Relaxed point defects in CaSr4O5 (R-3m)

Each is one defect in a periodic cell, named by the atoms that it adds and removes. Nearby atoms may have rearranged, and its site needn't be the most stable one. Unless it was free, the lattice is the bulk crystal's, which may come from another functional.

O in place of one Sr atom (Ca7O36Sr27, charge -3, atomic moments summing to 0.9 μB), loosely relaxed in r2SCAN:
70
Lattice="-7.1921 -6.2286 0 1.798 -9.3429 0 0 -2.0762 14.706" pbc="T T T"
Ca -5.427 -9.239 0.015
Ca -3.534 -6.263 0.005
Ca 0.049 -6.136 0.035
Ca -1.818 -3.09 0.012
Ca -3.652 -12.477 0.098
Ca 1.722 -9.065 0.368
O -0.36 -8.231 0.833
O -5.387 -11.208 1.185
O -5.157 -5.226 1.186
O -1.828 -11.43 1.331
O -3.62 -8.315 1.335
O -1.74 -5.164 1.347
O -0.03 -2.063 1.347
O 1.025 -8.351 2.582
Sr -3.647 -10.436 2.84
Sr -1.516 -7.33 2.791
Sr 0.01 -10.437 2.893
Sr -5.482 -7.114 2.865
Sr -3.657 -4.167 2.861
Sr 0.064 -4.226 2.865
O -5.358 -9.379 4.363
O -1.792 -9.347 4.368
O -3.608 -6.218 4.37
O -1.777 -3.132 4.388
O -3.418 -12.372 4.51
O -0.135 -6.068 4.542
O -5.27 -15.838 4.675
Sr 0.129 -8.285 5.642
Sr -3.603 -14.519 5.81
Sr -5.363 -11.479 5.776
Sr -3.574 -8.293 5.803
Sr -1.736 -11.394 5.884
Sr -1.845 -5.18 5.88
Sr 0.038 -2.196 5.913
O -5.383 -13.501 7.362
O -1.806 -13.484 7.437
O -3.587 -10.369 7.382
O 0.024 -10.396 7.422
O -5.356 -7.293 7.42
O -1.803 -7.285 7.367
O 0.014 -4.189 7.453
Sr -5.394 -15.584 8.848
Sr -3.596 -12.453 8.831
Sr -1.77 -9.329 8.834
Sr -0.007 -6.24 8.824
Sr -5.377 -9.356 8.863
Sr -3.598 -6.249 8.854
Sr -1.791 -3.125 8.899
O -3.614 -14.534 10.349
O -5.406 -11.44 10.341
O -1.793 -11.422 10.347
O -3.606 -8.295 10.345
O -1.799 -5.196 10.343
O 0.011 -8.311 10.363
O 0.004 -2.068 10.384
Sr -3.606 -10.375 11.824
Sr -5.407 -13.483 11.878
Sr -1.82 -13.519 11.854
Sr -5.409 -7.275 11.936
Sr -1.809 -7.254 11.851
Sr -0.014 -4.121 11.912
Sr -0.008 -10.383 11.96
O -1.877 -9.301 13.203
O -3.618 -12.462 13.275
O -0.078 -12.528 13.296
O -5.341 -9.369 13.284
O -3.576 -6.208 13.316
O -0.034 -6.2 13.322
O -5.378 -15.525 13.39
Ca -1.938 -11.486 14.651

O in place of one Ca atom (Ca6O36Sr28, charge -2), loosely relaxed in r2SCAN:
70
Lattice="-7.1921 -6.2286 0 1.798 -9.3429 0 0 -2.0762 14.706" pbc="T T T"
Ca -3.608 -6.23 0.016
Ca -1.73 -3.103 0.008
O 0.672 -8.747 0.842
O -5.358 -11.504 1.345
O -1.746 -11.364 1.355
O -3.658 -8.303 1.375
O -1.792 -5.196 1.354
O 0.028 -2.358 1.441
O -5.141 -5.089 1.45
O -0.392 -8.063 1.626
Sr -5.358 -13.582 2.715
Sr 0.072 -10.368 2.736
Sr -5.502 -7.24 2.681
Sr -3.592 -10.375 2.815
Sr 0.023 -4.245 2.863
Sr -3.536 -4.084 2.86
Sr -1.987 -7.184 2.958
O -5.4 -15.572 4.324
O -3.605 -12.451 4.345
O -5.374 -9.351 4.36
O -1.824 -9.352 4.365
O -0.025 -6.263 4.412
O -3.644 -6.194 4.431
O -1.76 -3.1 4.392
Sr -3.614 -14.527 5.829
Sr -5.389 -11.44 5.827
Sr -1.783 -11.41 5.837
Sr -0.004 -8.323 5.822
Sr 0.013 -2.076 5.824
Sr -3.617 -8.317 5.858
Sr -1.794 -5.187 5.888
O -5.401 -13.508 7.348
O -3.59 -10.388 7.345
O 0.012 -10.399 7.347
O -5.397 -7.269 7.348
O -1.788 -7.282 7.35
O -3.587 -4.157 7.348
O 0.016 -4.154 7.35
Sr -3.579 -12.467 8.829
Sr -5.394 -15.591 8.877
Sr -1.769 -9.366 8.872
Sr -5.379 -9.348 8.875
Sr -3.596 -6.256 8.864
Sr 0.012 -6.232 8.869
Sr -1.776 -3.123 8.887
O -3.606 -14.559 10.282
O -1.761 -11.456 10.309
O -5.364 -11.398 10.299
O -3.565 -8.31 10.34
O 0.003 -8.317 10.341
O -1.776 -5.23 10.329
O 0.025 -2.102 10.37
Sr -1.836 -13.579 11.832
Sr -5.377 -13.435 11.825
Sr -3.497 -10.414 11.854
Sr -1.775 -7.289 11.874
Sr 0.116 -10.442 12.001
Sr -5.418 -7.333 11.973
Sr 0.017 -4.119 11.969
O -5.322 -15.343 13.2
O -0.168 -12.633 13.197
O -5.188 -9.479 13.248
O -3.594 -6.302 13.347
O -3.549 -12.463 13.363
O -1.689 -9.376 13.369
O 0.005 -6.234 13.356
Ca -3.611 -14.598 14.681
Ca -1.698 -11.487 14.669
Ca -5.379 -11.389 14.694
Ca 0.066 -8.344 14.689

O in place of one Ca atom (Ca6O36Sr28, charge -4), loosely relaxed in r2SCAN:
70
Lattice="-7.1921 -6.2286 0 1.798 -9.3429 0 0 -2.0762 14.706" pbc="T T T"
Ca -3.567 -6.174 0.003
Ca -1.525 -9.26 0.084
Ca -1.599 -2.93 0.104
O -5.263 -11.575 1.29
O -3.638 -8.327 1.314
O -1.879 -5.044 1.341
O 0.278 -2.835 1.3
O -1.784 -11.326 1.367
O -0.511 -7.704 1.358
O -5.046 -5.038 1.357
O 1.326 -9.638 1.506
Sr -5.51 -13.815 2.446
Sr -5.721 -7.27 2.434
Sr -3.682 -10.398 2.795
Sr -2.059 -7.193 2.907
Sr 0.019 -4.413 2.887
Sr -3.583 -4.085 2.881
Sr -0.1 -10.416 2.963
O -3.563 -12.4 4.423
O -5.415 -9.42 4.406
O -1.888 -9.313 4.414
O -5.444 -15.607 4.517
O -0.073 -6.31 4.498
O -3.639 -6.131 4.499
O -1.75 -3.152 4.454
Sr -3.656 -14.519 5.788
Sr -5.404 -11.472 5.821
Sr -3.665 -8.29 5.821
Sr 0.023 -2.101 5.837
Sr -1.813 -11.415 5.873
Sr -0.028 -8.317 5.852
Sr -1.821 -5.195 5.9
O -5.415 -13.495 7.39
O -1.801 -13.472 7.39
O -3.603 -10.375 7.361
O -0.009 -10.4 7.385
O -5.402 -7.263 7.375
O -1.821 -7.275 7.39
O 0.013 -4.16 7.394
Sr -3.591 -12.454 8.843
Sr -5.396 -15.577 8.857
Sr -5.382 -9.335 8.875
Sr -1.792 -9.337 8.867
Sr -3.615 -6.228 8.86
Sr 0.001 -6.215 8.875
Sr -1.778 -3.108 8.893
O -3.613 -14.542 10.279
O -5.377 -11.38 10.287
O -1.764 -11.429 10.286
O -3.584 -8.286 10.316
O 0.003 -8.305 10.304
O -1.783 -5.191 10.302
O 0.021 -2.062 10.347
Sr -1.814 -13.538 11.849
Sr -5.378 -13.426 11.805
Sr -1.788 -7.227 11.845
Sr -3.474 -10.395 11.855
Sr 0.101 -10.373 11.977
Sr -5.436 -7.307 11.989
Sr 0.034 -4.055 11.982
O -5.362 -15.339 13.186
O -0.148 -12.52 13.183
O -5.168 -9.452 13.199
O -0.004 -6.173 13.222
O -3.548 -12.486 13.26
O -1.716 -9.282 13.253
O -3.602 -6.271 13.264
Ca -5.247 -11.48 14.627
Ca -3.549 -14.581 14.681
Ca -0.019 -8.159 14.672

O in place of one Ca atom (Ca6O36Sr28, charge -1, atomic moments summing to 0.9 μB), loosely relaxed in r2SCAN:
70
Lattice="-7.1921 -6.2286 0 1.798 -9.3429 0 0 -2.0762 14.706" pbc="T T T"
Ca -3.602 -6.241 0.001
Ca -1.765 -3.093 0.002
O 0.746 -8.807 0.801
O -5.37 -11.485 1.348
O -1.764 -11.381 1.351
O -3.623 -8.312 1.361
O -1.771 -5.216 1.357
O -0.289 -8.131 1.52
O -5.165 -5.084 1.458
O 0 -2.338 1.455
Sr -5.484 -7.24 2.704
Sr -5.312 -13.545 2.767
Sr -3.592 -10.382 2.824
Sr 0.055 -10.424 2.78
Sr -1.934 -7.216 2.928
Sr 0.039 -4.242 2.87
Sr -3.538 -4.108 2.862
O -5.405 -15.576 4.316
O -1.795 -9.353 4.344
O -3.602 -12.462 4.354
O -5.371 -9.347 4.356
O -0.007 -6.276 4.377
O -3.607 -6.221 4.391
O -1.764 -3.105 4.384
Sr -3.595 -14.552 5.83
Sr -5.386 -11.431 5.842
Sr -1.786 -11.414 5.848
Sr 0.005 -8.321 5.836
Sr 0.024 -2.082 5.842
Sr -3.609 -8.321 5.858
Sr -1.786 -5.193 5.888
O -5.386 -13.506 7.345
O 0.01 -10.397 7.346
O -1.791 -7.278 7.349
O -3.583 -4.16 7.342
O -3.589 -10.391 7.35
O -5.386 -7.275 7.35
O 0.015 -4.163 7.35
Sr -3.575 -12.469 8.828
Sr -5.389 -15.59 8.877
Sr -1.77 -9.357 8.868
Sr -5.387 -9.342 8.884
Sr -3.601 -6.252 8.865
Sr 0.008 -6.236 8.87
Sr -1.774 -3.121 8.89
O -3.605 -14.549 10.31
O -5.374 -11.405 10.312
O -1.762 -11.448 10.315
O -3.575 -8.302 10.343
O 0.002 -8.321 10.345
O -1.779 -5.22 10.337
O 0.016 -2.09 10.385
Sr -1.831 -13.569 11.821
Sr -5.389 -13.437 11.824
Sr -3.513 -10.401 11.835
Sr -1.784 -7.28 11.869
Sr 0.079 -10.415 11.983
Sr -5.424 -7.329 11.98
Sr 0.013 -4.111 11.964
O -5.372 -15.337 13.238
O -0.2 -12.591 13.238
O -5.187 -9.476 13.252
O -3.572 -12.465 13.358
O -1.718 -9.369 13.387
O -3.595 -6.28 13.358
O -0.005 -6.214 13.362
Ca -3.609 -14.587 14.691
Ca -1.812 -11.502 14.654
Ca -5.389 -11.381 14.686
Ca 0.049 -8.248 14.658

O in place of one Ca atom (Ca6O36Sr28, charge -3, atomic moments summing to 0.9 μB), relaxed in r2SCAN:
70
Lattice="-7.1921 -6.2286 0 1.798 -9.3429 0 0 -2.0762 14.706" pbc="T T T"
Ca -1.602 -9.327 0.03
Ca -3.59 -6.184 0.004
Ca -1.671 -2.979 0.055
O 1.312 -9.632 1.177
O -5.33 -11.526 1.331
O -1.815 -5.137 1.346
O -1.771 -11.347 1.362
O -3.663 -8.295 1.351
O -0.362 -7.947 1.437
O -5.071 -5.026 1.4
O 0.145 -2.58 1.414
Sr -5.426 -13.735 2.54
Sr -5.621 -7.211 2.542
Sr -3.647 -10.386 2.809
Sr -0.037 -10.386 2.875
Sr -1.973 -7.215 2.893
Sr 0.029 -4.33 2.889
Sr -3.546 -4.087 2.875
O -5.419 -15.586 4.404
O -3.583 -12.428 4.387
O -5.396 -9.383 4.389
O -1.849 -9.343 4.391
O -3.637 -6.166 4.446
O -1.761 -3.119 4.435
O -0.05 -6.283 4.457
Sr -3.633 -14.529 5.794
Sr -5.4 -11.458 5.818
Sr -3.642 -8.293 5.82
Sr -0.014 -8.31 5.833
Sr 0.02 -2.083 5.828
Sr -1.806 -11.412 5.86
Sr -1.815 -5.191 5.889
O -5.408 -13.497 7.367
O -1.804 -13.485 7.369
O -3.605 -10.377 7.354
O -0.003 -10.394 7.365
O -5.402 -7.264 7.363
O -1.813 -7.271 7.368
O 0.008 -4.151 7.37
Sr -3.594 -12.455 8.838
Sr -5.401 -15.575 8.867
Sr -5.387 -9.336 8.883
Sr -1.789 -9.339 8.863
Sr -3.615 -6.235 8.865
Sr -0.003 -6.215 8.868
Sr -1.788 -3.115 8.889
O -3.623 -14.542 10.286
O -5.382 -11.389 10.295
O -1.773 -11.427 10.287
O -3.579 -8.29 10.329
O -0.009 -8.299 10.323
O -1.788 -5.204 10.318
O 0.01 -2.07 10.36
Sr -1.844 -13.541 11.837
Sr -5.392 -13.425 11.83
Sr -3.496 -10.4 11.855
Sr -1.792 -7.241 11.875
Sr 0.085 -10.389 11.977
Sr -5.443 -7.311 11.994
Sr 0.02 -4.071 11.981
O -5.374 -15.334 13.217
O -0.182 -12.554 13.173
O -5.174 -9.459 13.222
O -3.573 -12.464 13.324
O -1.726 -9.317 13.314
O -3.611 -6.262 13.302
O -0.006 -6.178 13.307
Ca -3.577 -14.561 14.686
Ca -5.331 -11.418 14.672
Ca -0.002 -8.264 14.696

Sr in place of one O atom (Ca7O34Sr29, charge +2), loosely relaxed in r2SCAN:
70
Lattice="-7.1921 -6.2286 0 1.798 -9.3429 0 0 -2.0762 14.706" pbc="T T T"
Sr -5.374 -13.494 0.477
O -5.338 -11.381 1.336
O -1.705 -11.349 1.34
O -3.593 -8.304 1.308
O -0.052 -8.258 1.335
O -5.392 -5.272 1.347
O -1.906 -5.141 1.333
O 0.015 -2.197 1.331
Sr -3.574 -10.36 2.862
Sr 0.014 -10.374 2.868
Sr -5.392 -7.298 2.863
Sr -1.833 -7.25 2.866
Sr -0.002 -4.163 2.875
Sr -3.611 -4.146 2.87
Sr -5.401 -13.496 3.297
O -5.39 -9.357 4.323
O -1.783 -9.33 4.315
O -3.618 -6.226 4.323
O -1.801 -3.106 4.314
O -5.387 -15.598 4.38
O -3.578 -12.435 4.377
O -0.03 -6.22 4.38
Sr -1.795 -11.412 5.841
Sr -3.592 -8.306 5.837
Sr -1.808 -5.182 5.828
Sr -0.002 -2.082 5.845
Sr -3.561 -14.555 5.906
Sr -5.391 -11.366 5.901
Sr -0.048 -8.325 5.906
O -5.396 -13.493 7.308
O -3.595 -10.369 7.333
O -0.001 -10.379 7.331
O -5.389 -7.272 7.325
O -1.811 -7.26 7.327
O -0.005 -4.15 7.329
O -3.589 -4.145 7.329
Sr -5.393 -15.571 8.816
Sr -3.594 -12.454 8.794
Sr -5.398 -9.325 8.805
Sr -1.806 -9.345 8.804
Sr -3.598 -6.225 8.791
Sr -0.001 -6.233 8.785
Sr -1.791 -3.103 8.781
O -3.599 -14.533 10.329
O -5.397 -11.406 10.296
O -1.806 -11.416 10.302
O -3.589 -8.299 10.307
O 0.005 -8.298 10.326
O -1.795 -5.188 10.28
O -0.005 -2.065 10.335
Sr -1.762 -13.477 11.703
Sr -5.394 -13.432 11.732
Sr -0.046 -10.404 11.74
Sr -5.344 -7.287 11.741
Sr -1.821 -7.241 11.716
Sr -0.002 -4.183 11.712
Sr -3.598 -10.374 11.784
O -0.027 -12.517 13.327
O -3.509 -12.388 13.311
O -5.391 -9.44 13.319
O -1.886 -9.292 13.321
O -3.533 -6.203 13.322
O -0.051 -6.173 13.329
Ca -3.096 -14.2 14.536
Ca -0.505 -8.03 14.558
Ca 0.015 -2.657 14.557
Ca -5.309 -11.509 14.671
Ca -1.755 -11.283 14.669
Ca -3.723 -8.331 14.676
Ca -1.798 -5.192 14.677

Sr in place of one O atom (Ca7O34Sr29, charge +4), loosely relaxed in r2SCAN:
70
Lattice="-7.1921 -6.2286 0 1.798 -9.3429 0 0 -2.0762 14.706" pbc="T T T"
Ca -1.804 -3.119 0
Ca -3.059 -12.078 0.063
Ca -0.561 -5.934 0.072
Ca 0.028 -0.652 0.071
O -5.305 -11.612 1.093
O 0.129 -8.135 1.11
O -5.598 -5.174 1.121
O -3.591 -8.305 1.296
O -1.606 -11.266 1.375
O -2.018 -5.101 1.372
O 0.041 -2.321 1.37
Sr -3.576 -10.34 2.904
Sr -5.373 -7.303 2.9
Sr -1.839 -7.263 2.9
Sr -3.62 -4.121 2.948
Sr -5.398 -13.492 2.996
Sr 0.031 -10.37 2.952
Sr -0.015 -4.18 2.955
O -5.358 -15.568 4.32
O -3.617 -12.425 4.319
O -5.393 -9.348 4.304
O -1.792 -9.335 4.302
O -0.015 -6.256 4.323
O -3.605 -6.224 4.3
O -1.797 -3.108 4.316
Sr -3.594 -14.534 5.873
Sr -5.393 -11.408 5.868
Sr -1.8 -11.412 5.86
Sr -3.6 -8.301 5.859
Sr -0.004 -8.309 5.872
Sr -1.805 -5.188 5.851
Sr 0.003 -2.068 5.872
O -5.395 -13.489 7.345
O -1.796 -13.488 7.34
O -3.596 -10.373 7.342
O -0.006 -10.378 7.345
O -5.389 -7.267 7.345
O -1.802 -7.262 7.335
O -0.004 -4.153 7.337
Sr -5.394 -15.569 8.822
Sr -3.587 -12.448 8.788
Sr -5.397 -9.35 8.788
Sr -1.808 -9.329 8.792
Sr -3.587 -6.214 8.784
Sr -0.015 -6.225 8.787
Sr -1.79 -3.12 8.78
O -5.389 -11.397 10.349
O -1.818 -11.415 10.347
O -3.589 -8.316 10.347
O -1.801 -5.183 10.335
O -3.628 -14.55 10.41
O 0.032 -8.315 10.412
O -0.004 -2.035 10.413
Sr -5.392 -13.333 11.669
Sr -0.136 -10.453 11.665
Sr -5.261 -7.341 11.665
Sr -1.798 -13.512 11.761
Sr -3.596 -10.374 11.836
Sr -1.781 -7.248 11.761
Sr -0.021 -4.14 11.762
O -3.577 -12.488 13.331
O -5.449 -9.329 13.342
O -1.761 -9.295 13.338
O 0.052 -12.426 13.375
O -0.011 -6.281 13.371
O -3.661 -6.188 13.377
Sr -5.377 -15.585 14.488
Ca -5.309 -11.574 14.695
Ca -1.696 -11.254 14.691
Ca -3.775 -8.294 14.695

Sr in place of one O atom (Ca7O34Sr29, charge -2), relaxed in r2SCAN:
70
Lattice="-7.1921 -6.2286 0 1.798 -9.3429 0 0 -2.0762 14.706" pbc="T T T"
Ca -5.395 -15.563 0.001
O -5.393 -11.417 1.309
O -1.793 -11.421 1.304
O -3.594 -8.311 1.301
O 0.002 -8.312 1.316
O -5.389 -5.191 1.317
O -1.795 -5.187 1.302
O -0.001 -2.078 1.302
Sr -3.593 -10.386 2.816
Sr -0.003 -10.392 2.831
Sr -5.394 -7.273 2.812
Sr -1.794 -7.267 2.813
Sr -3.583 -4.153 2.826
Sr -0.002 -4.145 2.826
Sr -5.393 -13.495 2.886
O -5.391 -15.624 4.239
O -3.547 -12.443 4.236
O -0.049 -6.198 4.217
O -1.817 -9.366 4.285
O -5.387 -9.318 4.281
O -3.566 -6.244 4.282
O -1.792 -3.119 4.304
Sr -3.49 -14.601 5.748
Sr -5.391 -11.307 5.763
Sr -0.089 -8.365 5.76
Sr -3.593 -8.31 5.847
Sr -1.832 -11.472 5.863
Sr -1.73 -5.202 5.862
Sr -0.017 -2.024 5.859
Sr -5.392 -13.499 7.339
O -0.064 -10.452 7.342
O -3.532 -10.312 7.344
O -5.367 -7.343 7.325
O -1.879 -7.246 7.342
O -3.514 -4.173 7.343
O -0.029 -4.075 7.36
Sr -5.376 -9.395 8.822
Sr -1.765 -9.289 8.821
Sr -3.664 -6.217 8.821
Sr -1.801 -3.11 8.84
Sr -5.398 -15.683 8.924
Sr -3.507 -12.398 8.925
Sr -0.105 -6.163 8.935
O -5.398 -11.366 10.443
O -1.779 -11.395 10.401
O -3.603 -8.298 10.381
O -0.051 -8.321 10.448
O -1.827 -5.176 10.403
O -0.005 -2.103 10.403
O -3.547 -14.565 10.467
Sr -5.395 -13.496 11.796
Sr -1.801 -13.495 11.872
Sr -3.593 -10.369 11.854
Sr -0.001 -10.377 11.868
Sr -5.392 -7.274 11.859
Sr -1.812 -7.267 11.859
Sr 0 -4.146 11.872
O -5.395 -15.573 13.375
O -3.598 -12.45 13.366
O -0.001 -12.452 13.384
O -5.392 -9.341 13.38
O -1.802 -9.341 13.379
O -3.599 -6.233 13.382
O -0.006 -6.228 13.366
Ca -3.606 -14.536 14.696
Ca -5.393 -11.427 14.683
Ca -1.798 -11.418 14.695
Ca -3.597 -8.303 14.698
Ca 0.01 -8.302 14.695
Ca -1.797 -5.193 14.692

Sr in place of one O atom (Ca7O34Sr29, charge -4), loosely relaxed in r2SCAN:
70
Lattice="-7.1921 -6.2286 0 1.798 -9.3429 0 0 -2.0762 14.706" pbc="T T T"
Ca 1.796 -9.336 0.018
Ca -3.595 -6.233 0.002
Ca 0.019 -6.227 0
O -5.392 -11.423 1.3
O -1.792 -11.435 1.284
O -3.593 -8.322 1.274
O 0.001 -8.324 1.311
O -5.381 -5.189 1.317
O -1.785 -5.186 1.287
O -0.002 -2.089 1.282
Sr -3.592 -10.397 2.795
Sr -0.009 -10.415 2.823
Sr -5.388 -7.276 2.791
Sr -1.788 -7.276 2.795
Sr -3.567 -4.168 2.816
Sr -0.001 -4.142 2.814
Sr -5.39 -13.513 2.917
O -0.07 -6.186 4.15
O -5.391 -15.665 4.183
O -3.517 -12.44 4.179
O -1.839 -9.393 4.243
O -5.387 -9.292 4.244
O -3.541 -6.273 4.233
O -1.787 -3.128 4.298
Sr -3.418 -14.639 5.731
Sr -5.385 -11.259 5.73
Sr -0.137 -8.409 5.73
Sr -3.59 -8.327 5.834
Sr -1.858 -11.512 5.888
Sr -1.681 -5.219 5.882
Sr -0.023 -1.999 5.876
O -0.108 -10.508 7.338
O -5.339 -7.408 7.32
O -1.948 -7.238 7.34
Sr -5.398 -13.493 7.356
O -3.485 -10.264 7.364
O -3.438 -4.193 7.366
O -0.038 -4.023 7.383
Sr -5.365 -9.419 8.829
Sr -1.73 -9.261 8.816
Sr -3.702 -6.205 8.826
Sr -1.795 -3.103 8.864
Sr -5.393 -15.737 8.976
Sr -3.463 -12.36 8.982
Sr -0.163 -6.13 8.984
O -3.597 -8.299 10.407
O -1.741 -11.379 10.452
O -5.396 -11.348 10.505
O -0.059 -8.323 10.521
O -1.854 -5.156 10.465
O 0.004 -2.137 10.457
O -3.532 -14.578 10.552
Sr -5.392 -13.49 11.8
Sr -1.804 -13.496 11.904
Sr -3.583 -10.357 11.873
Sr 0.004 -10.372 11.905
Sr -5.386 -7.285 11.887
Sr -1.817 -7.261 11.884
Sr 0.001 -4.15 11.908
O -5.387 -15.579 13.401
O -3.592 -12.443 13.393
O 0.003 -12.446 13.422
O -5.386 -9.341 13.414
O -1.799 -9.338 13.408
O -3.6 -6.243 13.41
O -0.005 -6.237 13.386
Ca -3.607 -14.544 14.703
Ca -5.387 -11.434 14.685
Ca -1.794 -11.423 14.703
Ca -1.793 -5.196 14.698

Sr in place of one O atom (Ca7O34Sr29, charge +3, atomic moments summing to 0.3 μB), relaxed in r2SCAN:
70
Lattice="-7.1921 -6.2286 0 1.798 -9.3429 0 0 -2.0762 14.706" pbc="T T T"
Sr -5.374 -13.509 0.189
O -5.277 -11.482 1.237
O -3.592 -8.305 1.299
O 0.004 -8.176 1.253
O -5.496 -5.268 1.269
O -1.652 -11.303 1.358
O -1.966 -5.123 1.352
O 0.032 -2.267 1.353
Sr -3.574 -10.35 2.889
Sr 0.024 -10.37 2.908
Sr -5.381 -7.3 2.889
Sr -1.834 -7.26 2.888
Sr -0.009 -4.174 2.911
Sr -3.619 -4.136 2.903
Sr -5.396 -13.496 3.145
O -3.599 -12.437 4.347
O -5.394 -9.361 4.312
O -1.783 -9.332 4.308
O -3.612 -6.221 4.313
O -0.013 -6.239 4.35
O -1.8 -3.11 4.311
O -5.376 -15.577 4.351
Sr -1.801 -11.41 5.849
Sr -3.597 -8.305 5.847
Sr -1.804 -5.188 5.841
Sr -3.578 -14.545 5.893
Sr -5.389 -11.389 5.889
Sr -0.026 -8.317 5.891
Sr 0.002 -2.073 5.853
O -5.397 -13.492 7.328
O -3.595 -10.369 7.337
O -0.002 -10.379 7.335
O -5.391 -7.272 7.332
O -1.809 -7.263 7.329
O -3.59 -4.144 7.328
O -0.004 -4.148 7.327
Sr -5.391 -15.568 8.814
Sr -3.591 -12.452 8.79
Sr -5.4 -9.337 8.798
Sr -1.807 -9.337 8.797
Sr -3.595 -6.218 8.785
Sr -0.009 -6.226 8.782
Sr -1.79 -3.112 8.779
O -5.392 -11.408 10.32
O -1.805 -11.411 10.32
O -3.596 -8.3 10.322
O -1.8 -5.187 10.307
O -3.603 -14.533 10.358
O 0.007 -8.299 10.353
O -0.006 -2.06 10.359
Sr -1.774 -13.483 11.722
Sr -5.397 -13.4 11.697
Sr -0.079 -10.419 11.699
Sr -5.318 -7.304 11.701
Sr -1.81 -7.245 11.728
Sr -0.009 -4.168 11.723
Sr -3.596 -10.371 11.794
O -3.539 -12.423 13.32
O -5.414 -9.392 13.33
O -1.834 -9.292 13.332
O 0.014 -12.472 13.356
O -3.602 -6.192 13.357
O -0.034 -6.225 13.355
Ca -3.066 -14.144 14.65
Ca -5.301 -11.533 14.68
Ca -1.736 -11.264 14.678
Ca -3.748 -8.321 14.683
Ca -0.56 -8.016 14.661
Ca -1.805 -5.195 14.695
Ca 0.035 -2.727 14.662

Sr in place of one O atom (Ca7O34Sr29, charge -1, atomic moments summing to 0.5 μB), relaxed in r2SCAN:
70
Lattice="-7.1921 -6.2286 0 1.798 -9.3429 0 0 -2.0762 14.706" pbc="T T T"
Ca -5.394 -15.564 0.001
O -5.395 -11.416 1.315
O -1.794 -11.423 1.306
O -3.59 -8.308 1.307
O 0.002 -8.309 1.322
O -5.387 -5.191 1.32
O -1.794 -5.187 1.31
O -0.001 -2.085 1.305
Sr -3.586 -10.385 2.802
Sr 0.002 -10.4 2.813
Sr -5.397 -7.274 2.806
Sr -1.797 -7.259 2.799
Sr -3.584 -4.149 2.823
Sr -0.013 -4.145 2.812
Sr -5.386 -13.498 2.863
O -5.396 -15.614 4.246
O -3.552 -12.437 4.253
O -1.813 -9.362 4.29
O -5.391 -9.325 4.284
O -3.565 -6.253 4.291
O -0.016 -6.214 4.268
O -1.791 -3.12 4.319
Sr -3.481 -14.611 5.742
Sr -5.4 -11.264 5.725
Sr -0.128 -8.377 5.717
Sr -1.83 -11.473 5.85
Sr -3.598 -8.308 5.841
Sr -0.007 -2.018 5.847
Sr -1.742 -5.205 5.856
Sr -5.391 -13.498 7.341
O -3.577 -10.396 7.342
O -0.019 -10.369 7.343
O -5.363 -7.346 7.332
O -1.881 -7.265 7.34
O -3.513 -4.153 7.345
O -0.033 -4.072 7.352
Sr -5.386 -9.401 8.834
Sr -1.767 -9.288 8.832
Sr -3.653 -6.214 8.826
Sr -1.796 -3.112 8.848
Sr -0.115 -6.152 8.943
Sr -5.39 -15.726 8.96
Sr -3.469 -12.387 8.968
O -3.579 -14.55 10.417
O -5.393 -11.376 10.437
O -1.783 -11.399 10.393
O -3.603 -8.299 10.364
O -0.047 -8.326 10.43
O -1.829 -5.168 10.395
O -0.001 -2.095 10.4
Sr -5.403 -13.494 11.819
Sr -1.798 -13.502 11.885
Sr -3.598 -10.361 11.872
Sr -0.009 -10.378 11.882
Sr -5.38 -7.274 11.873
Sr -1.81 -7.27 11.862
Sr 0.002 -4.145 11.878
O -5.393 -15.574 13.368
O -3.599 -12.453 13.361
O -0.006 -12.454 13.377
O -5.393 -9.334 13.377
O -1.801 -9.339 13.378
O -3.601 -6.232 13.373
O -0.007 -6.228 13.363
Ca -3.605 -14.535 14.697
Ca -5.393 -11.426 14.684
Ca -1.798 -11.419 14.696
Ca -3.597 -8.304 14.7
Ca 0.01 -8.302 14.694
Ca -1.798 -5.193 14.69

Sr in place of one O atom (Ca7O34Sr29, charge -3, atomic moments summing to 0.4 μB), relaxed in r2SCAN:
70
Lattice="-7.1921 -6.2286 0 1.798 -9.3429 0 0 -2.0762 14.706" pbc="T T T"
Ca -5.393 -15.565 0.016
Ca -3.594 -6.23 0.002
O -5.391 -11.42 1.305
O -1.79 -11.429 1.296
O -3.592 -8.318 1.289
O 0.008 -8.322 1.314
O -5.382 -5.195 1.32
O -1.789 -5.189 1.293
O 0.001 -2.085 1.294
Sr -3.591 -10.394 2.809
Sr -0.003 -10.408 2.829
Sr -5.388 -7.283 2.804
Sr -1.786 -7.277 2.804
Sr -3.566 -4.159 2.823
Sr -0.001 -4.144 2.824
Sr -5.39 -13.501 2.907
O -5.388 -15.65 4.203
O -3.525 -12.448 4.201
O -3.537 -6.265 4.25
O -0.058 -6.193 4.172
O -1.832 -9.39 4.255
O -5.389 -9.303 4.257
O -1.786 -3.128 4.301
Sr -3.438 -14.634 5.722
Sr -5.38 -11.275 5.741
Sr -0.124 -8.398 5.741
Sr -3.587 -8.319 5.843
Sr -1.843 -11.499 5.878
Sr -1.696 -5.218 5.875
Sr -0.021 -2.009 5.873
O -0.089 -10.483 7.349
O -5.351 -7.384 7.324
O -1.916 -7.243 7.35
Sr -5.393 -13.496 7.354
O -3.503 -10.287 7.357
O -3.47 -4.185 7.353
O -0.032 -4.046 7.374
Sr -5.371 -9.415 8.831
Sr -1.746 -9.269 8.826
Sr -3.691 -6.212 8.828
Sr -1.794 -3.111 8.857
Sr -5.397 -15.728 8.96
Sr -3.466 -12.374 8.961
Sr -0.152 -6.134 8.983
O -1.755 -11.382 10.442
O -3.602 -8.299 10.402
O 0 -2.124 10.449
O -3.533 -14.577 10.53
O -5.391 -11.35 10.497
O -0.06 -8.323 10.499
O -1.852 -5.162 10.453
Sr -5.392 -13.497 11.795
Sr -1.805 -13.492 11.897
Sr -3.584 -10.364 11.872
Sr 0 -10.376 11.894
Sr -5.385 -7.283 11.877
Sr -1.819 -7.27 11.877
Sr 0.002 -4.146 11.897
O -5.39 -15.578 13.396
O 0.004 -12.453 13.412
O -3.596 -12.449 13.389
O -5.387 -9.342 13.406
O -1.799 -9.34 13.406
O -3.597 -6.238 13.407
O -0.007 -6.233 13.382
Ca -3.607 -14.545 14.704
Ca -5.388 -11.433 14.685
Ca -1.794 -11.423 14.704
Ca 0.019 -8.302 14.704
Ca -1.794 -5.198 14.699
